Relaxed structures from a DFT study of Ru at the coincidence interface of Cu(111) with Ti-terminated TiN(111)

They can include metastable forms and reference structures, such as a clean host or a free molecule. Learned potentials proposed many of the starting structures, and made any amorphous part.

A periodic cell (Cu84N27Ti36), relaxed in r2SCAN with the first 30 atoms held:
147
Lattice="7.5849 4.3791 0 -7.5849 4.3791 0 0 0 24.2582" pbc="T T T"
N 0.834 1.48 19.421
N -1.695 2.94 19.379
N 3.362 2.94 19.379
N -4.223 4.399 19.422
N 0.834 4.399 19.422
N 5.89 4.399 19.422
N -1.695 5.859 19.421
N 3.362 5.859 19.421
N 0.834 7.319 19.379
Ti -2.522 1.507 20.564
Ti 2.535 1.507 20.564
Ti -0.041 2.94 20.564
Ti 5.016 2.94 20.564
Ti -2.522 4.372 20.564
Ti 2.535 4.372 20.564
Ti 0.006 5.886 20.564
Ti 2.488 7.319 20.564
Ti 0.006 8.751 20.564
Cu -0.501 0.865 22.843
Cu -4.088 2.943 22.843
Cu -1.695 2.94 22.771
Cu 0.969 2.943 22.843
Cu 3.362 2.94 22.771
Cu -5.552 5.01 22.843
Cu -0.495 5.01 22.843
Cu 4.561 5.01 22.843
Cu -3.029 5.244 22.843
Cu 2.027 5.244 22.843
Cu -1.56 7.322 22.843
Cu 0.834 7.319 22.771
Cu 2.145 2.178 0.649
Cu 2.13 6.609 0.65
Cu -2.913 2.181 0.651
Cu -0.397 2.231 0.651
Cu -6.759 4.38 0.653
Cu -4.2 4.391 0.658
Cu -1.702 4.383 0.657
Cu 0.857 4.39 0.655
Cu 3.357 4.382 0.654
Cu 5.913 4.392 0.655
Cu -2.926 6.609 0.657
Cu -0.387 6.557 0.653
Cu -1.646 1.467 2.712
Cu 0.877 1.459 2.703
Cu 2.14 3.644 2.712
Cu -5.448 3.653 2.714
Cu -2.92 3.652 2.724
Cu -0.389 3.657 2.717
Cu 4.668 3.659 2.72
Cu -4.174 5.841 2.72
Cu -1.654 5.841 2.72
Cu 0.881 5.839 2.712
Cu 3.406 5.844 2.708
Cu -0.396 8.025 2.717
Cu -0.37 0.726 4.769
Cu -4.162 2.917 4.781
Cu -1.631 2.922 4.778
Cu 0.9 2.907 4.766
Cu 3.432 2.914 4.778
Cu -5.424 5.098 4.769
Cu -2.895 5.109 4.8
Cu -0.367 5.104 4.779
Cu 2.164 5.098 4.764
Cu 4.694 5.114 4.773
Cu -1.637 7.294 4.793
Cu 0.889 7.287 4.766
Cu -2.871 2.197 6.843
Cu -0.345 2.181 6.826
Cu 2.198 2.167 6.819
Cu 0.923 4.349 6.821
Cu -6.678 4.356 6.808
Cu 3.467 4.375 6.822
Cu 5.974 4.38 6.846
Cu 2.168 6.54 6.814
Cu -0.354 6.555 6.849
Cu -4.146 4.371 6.855
Cu -1.603 4.371 6.859
Cu -2.878 6.561 6.884
Cu 0.971 1.42 8.839
Cu -5.436 3.584 8.849
Cu 2.273 3.618 8.839
Cu -1.6 1.494 8.915
Cu -0.302 3.582 8.918
Cu -2.882 3.689 8.92
Cu 4.776 3.66 8.94
Cu 0.897 5.741 8.885
Cu -1.586 5.818 8.931
Cu 3.449 5.853 8.866
Cu -0.336 8.031 8.911
Cu -4.15 5.824 8.984
Cu -6.638 4.321 10.937
Cu 0.041 2.06 10.968
Cu -4.37 3.746 11.015
Cu -2.876 5.509 11.043
Cu -2.191 2.839 11.101
Cu 3.733 3.229 11.058
Cu 1.504 3.926 11.062
Cu -0.666 4.643 11.087
Cu 5.849 4.78 11.09
Cu 1.334 6.377 11.129
Cu -0.997 6.999 11.077
Cu 3.55 5.612 11.22
Ti 2.51 1.489 13.105
Ti 5.045 2.942 13.248
Ti 7.547 4.398 13.247
Ti -2.539 1.484 13.311
Ti -5.073 2.938 13.284
Ti -0.028 2.97 13.276
Ti -2.541 4.391 13.274
Ti 2.518 4.414 13.294
Ti -0.015 5.86 13.301
N -0.849 1.485 14.428
N -3.39 2.943 14.44
N 1.675 2.93 14.395
N -5.916 4.415 14.386
N -0.863 4.404 14.447
N 4.204 4.396 14.438
N -3.402 5.861 14.391
N 1.672 5.862 14.449
N -0.859 7.322 14.433
Ti 0.84 1.481 15.615
Ti 3.354 2.928 15.624
Ti -4.236 4.412 15.622
Ti 5.892 4.397 15.649
Ti -1.701 5.863 15.643
Ti 0.827 7.323 15.648
Ti -1.699 2.946 15.661
Ti 0.828 4.402 15.652
Ti 3.356 5.862 15.661
N -0.008 0.025 16.913
N -2.539 1.48 16.922
N 2.515 1.482 16.905
N -5.069 2.947 16.915
N -0.009 2.936 16.915
N 5.039 2.941 16.913
N -2.546 4.402 16.914
N 2.518 4.395 16.916
N -0.013 5.862 16.916
Ti -0.85 1.475 18.186
Ti -3.388 2.941 18.188
Ti 1.67 2.938 18.182
Ti -5.908 4.406 18.181
Ti -0.851 4.405 18.187
Ti 4.205 4.402 18.187
Ti -3.382 5.855 18.181
Ti 1.676 5.855 18.189
Ti -0.859 7.318 18.187

A slab (Cu84N27RuTi36, net moment 2.4 μB), relaxed in r2SCAN with the first 30 atoms held:
148
Lattice="7.5849 4.3791 0 -7.5849 4.3791 0 0 0 34.93" pbc="T T F"
N -1.696 2.94 12.618
N 3.361 2.94 12.618
N 0.833 7.319 12.618
N 0.833 1.48 12.66
N -4.224 4.399 12.66
N 0.833 4.399 12.66
N 5.889 4.399 12.66
N -1.696 5.859 12.66
N 3.361 5.859 12.66
Ti -2.523 1.507 13.802
Ti 2.534 1.507 13.802
Ti -0.041 2.94 13.802
Ti 5.015 2.94 13.802
Ti -2.523 4.372 13.802
Ti 2.534 4.372 13.802
Ti 0.006 5.886 13.802
Ti 2.487 7.319 13.802
Ti 0.006 8.751 13.802
Cu -1.696 2.94 16.009
Cu 3.361 2.94 16.009
Cu 0.833 7.319 16.009
Cu -0.502 0.866 16.082
Cu -4.089 2.943 16.082
Cu 0.968 2.943 16.082
Cu -5.553 5.011 16.082
Cu -0.496 5.011 16.082
Cu 4.561 5.011 16.082
Cu -3.03 5.244 16.082
Cu 2.026 5.245 16.082
Cu -1.56 7.322 16.082
Ru -1.695 2.939 4.711
Ti -0.014 0.027 6.49
Ti -2.501 1.545 6.477
Ti 2.516 1.476 6.502
Ti -5.059 2.939 6.489
Ti -0.085 2.939 6.477
Ti 5.051 2.939 6.503
Ti -2.501 4.334 6.477
Ti 2.516 4.403 6.503
Ti -0.014 5.852 6.489
N 1.691 2.939 7.64
N -5.911 4.396 7.645
N 4.196 4.386 7.64
N -3.389 5.872 7.64
N 1.674 5.862 7.645
N -0.849 7.318 7.645
N -0.851 1.477 7.684
N -3.384 2.939 7.684
N -0.851 4.402 7.684
Ti 0.846 1.483 8.873
Ti -1.695 2.939 8.919
Ti 3.361 2.939 8.876
Ti -4.227 4.412 8.872
Ti 0.846 4.396 8.872
Ti 5.88 4.389 8.872
Ti 3.358 5.846 8.873
Ti -1.705 5.868 8.873
Ti 0.833 7.318 8.874
N -0.01 0.02 10.144
N -5.066 2.94 10.144
N -0.01 5.859 10.144
N -2.541 1.475 10.155
N 2.519 1.48 10.15
N -0.005 2.94 10.155
N 5.046 2.94 10.15
N -2.541 4.403 10.155
N 2.519 4.399 10.15
Ti -0.85 1.474 11.424
Ti -3.388 2.94 11.424
Ti 1.669 2.94 11.422
Ti -5.907 4.403 11.422
Ti -0.85 4.405 11.424
Ti 4.207 4.405 11.422
Ti -3.378 5.854 11.422
Ti 1.678 5.856 11.422
Ti -0.857 7.319 11.422
Cu -2.936 2.189 18.154
Cu -0.421 2.24 18.154
Cu 2.12 2.189 18.154
Cu -6.779 4.392 18.155
Cu -4.222 4.401 18.158
Cu -1.723 4.392 18.155
Cu 0.834 4.401 18.158
Cu 3.334 4.393 18.154
Cu 5.891 4.401 18.158
Cu -2.949 6.62 18.154
Cu -0.408 6.569 18.154
Cu 2.107 6.62 18.154
Cu -1.688 1.482 20.222
Cu 0.835 1.48 20.215
Cu -5.488 3.675 20.222
Cu -2.962 3.666 20.222
Cu -0.432 3.675 20.222
Cu 2.095 3.666 20.222
Cu 4.625 3.675 20.222
Cu -4.217 5.861 20.222
Cu -1.693 5.859 20.215
Cu 0.84 5.861 20.222
Cu 3.363 5.859 20.215
Cu -0.434 8.046 20.223
Cu -0.429 0.751 22.286
Cu -4.224 2.94 22.286
Cu -1.695 2.941 22.285
Cu 0.833 2.94 22.286
Cu 3.362 2.941 22.285
Cu -5.487 5.131 22.285
Cu -2.958 5.13 22.286
Cu -0.431 5.131 22.285
Cu 2.099 5.13 22.286
Cu 4.626 5.131 22.285
Cu -1.695 7.319 22.286
Cu 0.834 7.32 22.285
Cu -2.957 2.212 24.351
Cu -0.428 2.212 24.352
Cu 2.1 2.212 24.351
Cu -6.749 4.402 24.351
Cu -4.221 4.402 24.351
Cu -1.692 4.402 24.351
Cu 0.836 4.402 24.351
Cu 3.364 4.402 24.351
Cu 5.892 4.402 24.351
Cu -2.957 6.591 24.352
Cu -0.428 6.592 24.351
Cu 2.1 6.591 24.352
Cu -1.69 1.485 26.411
Cu 0.839 1.484 26.41
Cu -5.482 3.673 26.411
Cu -2.954 3.674 26.411
Cu -0.425 3.673 26.411
Cu 2.103 3.674 26.411
Cu 4.631 3.673 26.411
Cu -4.218 5.864 26.411
Cu -1.689 5.863 26.41
Cu 0.839 5.864 26.411
Cu 3.368 5.863 26.41
Cu -0.426 8.053 26.41
Cu -0.426 0.754 28.452
Cu -4.218 2.943 28.452
Cu -1.69 2.944 28.453
Cu 0.838 2.944 28.452
Cu 3.366 2.944 28.453
Cu -5.482 5.133 28.452
Cu -2.954 5.133 28.452
Cu -0.426 5.133 28.452
Cu 2.103 5.133 28.452
Cu 4.631 5.133 28.452
Cu -1.69 7.323 28.452
Cu 0.838 7.323 28.453

A slab (Cu84N27RuTi36, net moment 2.3 μB), relaxed in r2SCAN with the first 30 atoms held:
148
Lattice="7.5849 4.3791 0 -7.5849 4.3791 0 0 0 34.93" pbc="T T F"
N -1.696 2.94 12.618
N 3.361 2.94 12.618
N 0.833 7.319 12.618
N 0.833 1.48 12.66
N -4.224 4.399 12.66
N 0.833 4.399 12.66
N 5.889 4.399 12.66
N -1.696 5.859 12.66
N 3.361 5.859 12.66
Ti -2.523 1.507 13.802
Ti 2.534 1.507 13.802
Ti -0.041 2.94 13.802
Ti 5.015 2.94 13.802
Ti -2.523 4.372 13.802
Ti 2.534 4.372 13.802
Ti 0.006 5.886 13.802
Ti 2.487 7.319 13.802
Ti 0.006 8.751 13.802
Cu -1.696 2.94 16.009
Cu 3.361 2.94 16.009
Cu 0.833 7.319 16.009
Cu -0.502 0.866 16.082
Cu -4.089 2.943 16.082
Cu 0.968 2.943 16.082
Cu -5.553 5.011 16.082
Cu -0.496 5.011 16.082
Cu 4.561 5.011 16.082
Cu -3.03 5.244 16.082
Cu 2.026 5.245 16.082
Cu -1.56 7.322 16.082
Ru 0.833 1.479 4.71
Ti 0.028 0.084 6.477
Ti -2.53 1.48 6.49
Ti 2.444 1.479 6.477
Ti -5.071 2.946 6.49
Ti 0.028 2.874 6.477
Ti 5.044 2.944 6.503
Ti -2.541 4.394 6.503
Ti 2.515 4.391 6.49
Ti -0.004 5.859 6.503
N -3.382 2.936 7.645
N -0.86 4.412 7.64
N 4.202 4.402 7.645
N -3.365 5.858 7.64
N 1.68 5.858 7.645
N -0.86 7.305 7.64
N -0.856 1.479 7.685
N 1.677 2.942 7.685
N -5.907 4.395 7.685
Ti 0.833 1.479 8.916
Ti 3.374 2.936 8.876
Ti -1.699 2.952 8.876
Ti -4.211 4.402 8.872
Ti 0.824 4.408 8.872
Ti 5.886 4.386 8.872
Ti -1.695 5.859 8.872
Ti 3.361 5.858 8.87
Ti 0.824 7.308 8.876
N -2.537 1.48 10.144
N -5.067 2.94 10.144
N 2.518 4.398 10.144
N -0.013 0.015 10.156
N 2.524 1.48 10.155
N -0.013 2.944 10.156
N 5.046 2.939 10.15
N -2.538 4.398 10.15
N -0.009 5.859 10.15
Ti -0.852 1.476 11.424
Ti -3.387 2.939 11.422
Ti 1.671 2.941 11.424
Ti -5.906 4.402 11.424
Ti -0.85 4.403 11.422
Ti 4.206 4.404 11.422
Ti -3.38 5.855 11.422
Ti 1.679 5.855 11.422
Ti -0.857 7.32 11.422
Cu -2.936 2.19 18.154
Cu -0.421 2.241 18.154
Cu 2.12 2.19 18.154
Cu -6.779 4.393 18.155
Cu -4.222 4.402 18.158
Cu -1.722 4.393 18.155
Cu 0.835 4.402 18.158
Cu 3.334 4.394 18.154
Cu 5.891 4.402 18.158
Cu -2.949 6.62 18.154
Cu -0.408 6.57 18.154
Cu 2.108 6.62 18.154
Cu -1.688 1.484 20.222
Cu 0.836 1.482 20.215
Cu -5.488 3.677 20.222
Cu -2.961 3.668 20.222
Cu -0.431 3.677 20.222
Cu 2.095 3.668 20.223
Cu 4.625 3.677 20.222
Cu -4.216 5.863 20.222
Cu -1.693 5.861 20.215
Cu 0.841 5.863 20.222
Cu 3.364 5.861 20.215
Cu -0.433 8.047 20.222
Cu -0.429 0.753 22.286
Cu -4.223 2.942 22.286
Cu -1.694 2.943 22.285
Cu 0.834 2.942 22.286
Cu 3.363 2.943 22.285
Cu -5.486 5.133 22.285
Cu -2.957 5.132 22.286
Cu -0.43 5.133 22.285
Cu 2.1 5.132 22.286
Cu 4.627 5.133 22.285
Cu -1.694 7.321 22.286
Cu 0.834 7.322 22.285
Cu -2.956 2.215 24.351
Cu -0.427 2.215 24.352
Cu 2.101 2.215 24.351
Cu -6.748 4.404 24.351
Cu -4.22 4.405 24.351
Cu -1.691 4.404 24.351
Cu 0.836 4.405 24.351
Cu 3.365 4.404 24.351
Cu 5.893 4.404 24.351
Cu -2.955 6.594 24.352
Cu -0.427 6.594 24.351
Cu 2.101 6.594 24.352
Cu -1.688 1.487 26.411
Cu 0.84 1.487 26.41
Cu -5.481 3.676 26.411
Cu -2.953 3.677 26.41
Cu -0.424 3.676 26.41
Cu 2.104 3.677 26.41
Cu 4.632 3.676 26.411
Cu -4.217 5.867 26.411
Cu -1.688 5.866 26.41
Cu 0.84 5.867 26.411
Cu 3.369 5.866 26.41
Cu -0.424 8.056 26.41
Cu -0.425 0.757 28.452
Cu -4.217 2.946 28.452
Cu -1.689 2.947 28.453
Cu 0.839 2.946 28.452
Cu 3.368 2.947 28.453
Cu -5.481 5.136 28.452
Cu -2.953 5.136 28.452
Cu -0.425 5.136 28.452
Cu 2.104 5.136 28.452
Cu 4.632 5.136 28.452
Cu -1.689 7.326 28.452
Cu 0.84 7.326 28.453

A slab (Cu83N27RuTi36, net moment 5.6 μB), relaxed in r2SCAN with the first 30 atoms held:
147
Lattice="7.5849 4.3791 0 -7.5849 4.3791 0 0 0 34.93" pbc="T T F"
N -1.696 2.94 12.618
N 3.361 2.94 12.618
N 0.833 7.319 12.618
N 0.833 1.48 12.66
N -4.224 4.399 12.66
N 0.833 4.399 12.66
N 5.889 4.399 12.66
N -1.696 5.859 12.66
N 3.361 5.859 12.66
Ti -2.523 1.507 13.802
Ti 2.534 1.507 13.802
Ti -0.041 2.94 13.802
Ti 5.015 2.94 13.802
Ti -2.523 4.372 13.802
Ti 2.534 4.372 13.802
Ti 0.006 5.886 13.802
Ti 2.487 7.319 13.802
Ti 0.006 8.751 13.802
Cu -1.696 2.94 16.009
Cu 3.361 2.94 16.009
Cu 0.833 7.319 16.009
Cu -0.502 0.866 16.082
Cu -4.089 2.943 16.082
Cu 0.968 2.943 16.082
Cu -5.553 5.011 16.082
Cu -0.496 5.011 16.082
Cu 4.561 5.011 16.082
Cu -3.03 5.244 16.082
Cu 2.026 5.245 16.082
Cu -1.56 7.322 16.082
Ti -0.01 0.02 6.502
Ti -2.538 1.48 6.502
Ti 2.518 1.48 6.502
Ti -5.067 2.939 6.502
Ti -0.01 2.939 6.502
Ti 5.046 2.939 6.502
Ti -2.538 4.399 6.502
Ti 2.519 4.399 6.502
Ti -0.01 5.859 6.502
N -0.853 1.48 7.655
N -3.381 2.939 7.655
N 1.676 2.939 7.655
N -5.909 4.399 7.655
N -0.853 4.399 7.655
N 4.204 4.399 7.655
N -3.381 5.859 7.655
N 1.676 5.859 7.655
N -0.853 7.318 7.655
Ti 0.833 1.48 8.877
Ti -1.695 2.939 8.881
Ti 3.361 2.939 8.881
Ti -4.224 4.399 8.877
Ti 0.833 4.399 8.877
Ti 5.89 4.399 8.877
Ti -1.695 5.859 8.877
Ti 3.361 5.859 8.877
Ti 0.833 7.318 8.881
N -0.01 0.02 10.149
N -2.538 1.48 10.149
N 2.519 1.48 10.149
N -5.067 2.94 10.15
N -0.011 2.94 10.15
N 5.046 2.94 10.149
N -2.538 4.399 10.149
N 2.518 4.399 10.149
N -0.01 5.86 10.149
Ti -0.851 1.476 11.425
Ti -3.386 2.94 11.424
Ti 1.671 2.94 11.424
Ti -5.907 4.404 11.424
Ti -0.851 4.404 11.424
Ti 4.206 4.404 11.424
Ti -3.379 5.855 11.425
Ti 1.678 5.855 11.425
Ti -0.858 7.319 11.424
Cu -2.936 2.189 18.154
Cu -0.421 2.239 18.153
Cu 2.12 2.19 18.154
Cu -6.779 4.392 18.155
Cu -4.222 4.4 18.159
Cu -1.724 4.392 18.153
Cu 0.835 4.401 18.157
Cu 3.334 4.392 18.155
Cu 5.891 4.401 18.159
Cu -2.949 6.62 18.155
Cu -0.408 6.567 18.154
Cu 2.106 6.619 18.155
Cu -1.687 1.481 20.223
Cu 0.835 1.479 20.214
Cu -5.488 3.674 20.226
Cu -2.961 3.666 20.224
Cu -0.431 3.675 20.219
Cu 2.095 3.666 20.223
Cu 4.625 3.674 20.226
Cu -4.219 5.861 20.223
Cu -1.693 5.858 20.214
Cu 0.841 5.86 20.222
Cu 3.366 5.86 20.216
Cu -0.433 8.042 20.223
Cu -0.425 0.748 22.285
Cu -4.216 2.943 22.288
Cu -1.69 2.942 22.284
Cu 0.836 2.941 22.284
Cu 3.362 2.945 22.288
Cu -5.487 5.133 22.288
Cu -2.957 5.133 22.285
Cu -0.427 5.132 22.283
Cu 2.106 5.133 22.284
Cu 4.634 5.133 22.287
Cu -1.692 7.316 22.288
Cu 0.839 7.316 22.288
Cu -0.423 2.204 24.345
Cu -1.694 4.407 24.345
Cu 0.849 4.408 24.343
Cu -2.949 2.215 24.356
Cu 2.103 2.215 24.354
Cu -6.744 4.396 24.351
Cu -4.22 4.407 24.351
Cu 3.375 4.407 24.352
Cu 5.899 4.397 24.351
Cu -2.957 6.595 24.352
Cu -0.423 6.591 24.354
Cu 2.111 6.595 24.352
Cu -1.702 1.458 26.418
Cu 0.856 1.457 26.416
Cu -5.479 3.672 26.411
Cu -2.981 3.673 26.418
Cu 2.133 3.673 26.416
Cu 4.633 3.673 26.411
Cu -4.219 5.864 26.413
Cu -1.702 5.887 26.416
Cu 0.855 5.886 26.416
Cu 3.372 5.864 26.414
Cu -0.423 8.048 26.413
Ru -0.424 3.672 26.464
Cu -0.424 0.746 28.457
Cu -4.229 2.931 28.466
Cu -1.716 2.926 28.497
Cu 0.867 2.925 28.495
Cu 3.381 2.932 28.465
Cu -5.466 5.125 28.464
Cu -2.958 5.135 28.457
Cu 2.109 5.134 28.458
Cu 4.617 5.126 28.466
Cu -0.425 5.164 28.495
Cu -1.686 7.337 28.463
Cu 0.838 7.337 28.465

A slab (Cu83N27RuTi36, net moment 2.3 μB), relaxed in r2SCAN with the first 30 atoms held:
147
Lattice="7.5849 4.3791 0 -7.5849 4.3791 0 0 0 34.93" pbc="T T F"
N -1.696 2.94 12.618
N 3.361 2.94 12.618
N 0.833 7.319 12.618
N 0.833 1.48 12.66
N -4.224 4.399 12.66
N 0.833 4.399 12.66
N 5.889 4.399 12.66
N -1.696 5.859 12.66
N 3.361 5.859 12.66
Ti -2.523 1.507 13.802
Ti 2.534 1.507 13.802
Ti -0.041 2.94 13.802
Ti 5.015 2.94 13.802
Ti -2.523 4.372 13.802
Ti 2.534 4.372 13.802
Ti 0.006 5.886 13.802
Ti 2.487 7.319 13.802
Ti 0.006 8.751 13.802
Cu -1.696 2.94 16.009
Cu 3.361 2.94 16.009
Cu 0.833 7.319 16.009
Cu -0.502 0.866 16.082
Cu -4.089 2.943 16.082
Cu 0.968 2.943 16.082
Cu -5.553 5.011 16.082
Cu -0.496 5.011 16.082
Cu 4.561 5.011 16.082
Cu -3.03 5.244 16.082
Cu 2.026 5.245 16.082
Cu -1.56 7.322 16.082
Ru 0.832 1.479 4.711
Ti 0.028 0.085 6.477
Ti -2.529 1.48 6.489
Ti 2.443 1.48 6.476
Ti -5.071 2.946 6.489
Ti 0.027 2.874 6.476
Ti 5.044 2.944 6.503
Ti -2.541 4.394 6.502
Ti 2.515 4.392 6.49
Ti -0.005 5.859 6.502
N -3.383 2.936 7.644
N -0.861 4.412 7.64
N 4.202 4.402 7.644
N -3.366 5.859 7.639
N 1.679 5.859 7.644
N -0.861 7.305 7.64
N -0.856 1.48 7.684
N 1.677 2.942 7.684
N -5.907 4.396 7.684
Ti 0.833 1.48 8.916
Ti 3.374 2.936 8.876
Ti -1.699 2.952 8.876
Ti -4.211 4.402 8.872
Ti 0.823 4.408 8.872
Ti 5.886 4.386 8.872
Ti -1.696 5.859 8.873
Ti 3.361 5.859 8.87
Ti 0.824 7.309 8.876
N -2.537 1.48 10.144
N -5.068 2.94 10.144
N 2.518 4.398 10.144
N -0.013 0.015 10.155
N 2.524 1.48 10.155
N -0.013 2.944 10.155
N 5.046 2.94 10.15
N -2.538 4.398 10.15
N -0.009 5.859 10.15
Ti -0.852 1.476 11.424
Ti -3.387 2.939 11.422
Ti 1.671 2.941 11.424
Ti -5.906 4.403 11.424
Ti -0.85 4.403 11.422
Ti 4.206 4.404 11.422
Ti -3.38 5.855 11.422
Ti 1.679 5.855 11.422
Ti -0.857 7.32 11.422
Cu -2.937 2.188 18.154
Cu -0.422 2.24 18.155
Cu 2.12 2.189 18.155
Cu -6.779 4.392 18.155
Cu -4.222 4.4 18.157
Cu -1.723 4.392 18.154
Cu 0.834 4.4 18.159
Cu 3.333 4.392 18.155
Cu 5.89 4.4 18.158
Cu -2.95 6.618 18.153
Cu -0.408 6.569 18.153
Cu 2.106 6.619 18.154
Cu -1.689 1.48 20.222
Cu 0.835 1.48 20.217
Cu -5.488 3.676 20.222
Cu -2.961 3.664 20.222
Cu -0.431 3.674 20.225
Cu 2.094 3.665 20.225
Cu 4.624 3.673 20.221
Cu -4.216 5.86 20.222
Cu -1.691 5.858 20.215
Cu 0.84 5.861 20.222
Cu 3.362 5.858 20.214
Cu -0.434 8.046 20.222
Cu -0.43 0.752 22.288
Cu -4.223 2.938 22.283
Cu -1.694 2.938 22.287
Cu 0.833 2.939 22.293
Cu 3.361 2.938 22.287
Cu -5.486 5.132 22.287
Cu -2.954 5.127 22.282
Cu -0.428 5.13 22.287
Cu 2.097 5.129 22.287
Cu 4.623 5.128 22.282
Cu -1.695 7.318 22.283
Cu 0.834 7.322 22.281
Cu -2.956 2.208 24.347
Cu -4.216 4.403 24.346
Cu 5.89 4.402 24.346
Cu -2.954 6.586 24.346
Cu -0.424 6.593 24.347
Cu 2.098 6.593 24.346
Cu -0.424 2.213 24.362
Cu 2.099 2.213 24.361
Cu -6.747 4.409 24.35
Cu -1.684 4.396 24.35
Cu 0.837 4.399 24.36
Cu 3.359 4.397 24.351
Cu -1.681 1.488 26.407
Cu 0.84 1.505 26.446
Cu -5.484 3.673 26.396
Cu -2.951 3.673 26.396
Cu -0.405 3.66 26.446
Cu 2.083 3.661 26.445
Cu 4.629 3.672 26.397
Cu -4.226 5.866 26.407
Cu -1.688 5.858 26.396
Cu 0.839 5.852 26.407
Cu 3.367 5.858 26.396
Cu -0.423 8.054 26.396
Cu -0.439 0.731 28.418
Cu -1.714 2.94 28.418
Cu 3.391 2.939 28.418
Cu -5.468 5.109 28.419
Cu -2.951 5.129 28.446
Cu 4.628 5.129 28.445
Cu -0.436 5.153 28.419
Cu 2.113 5.153 28.418
Cu 0.839 7.323 28.446
Cu -4.218 2.941 28.451
Cu -1.69 7.32 28.452
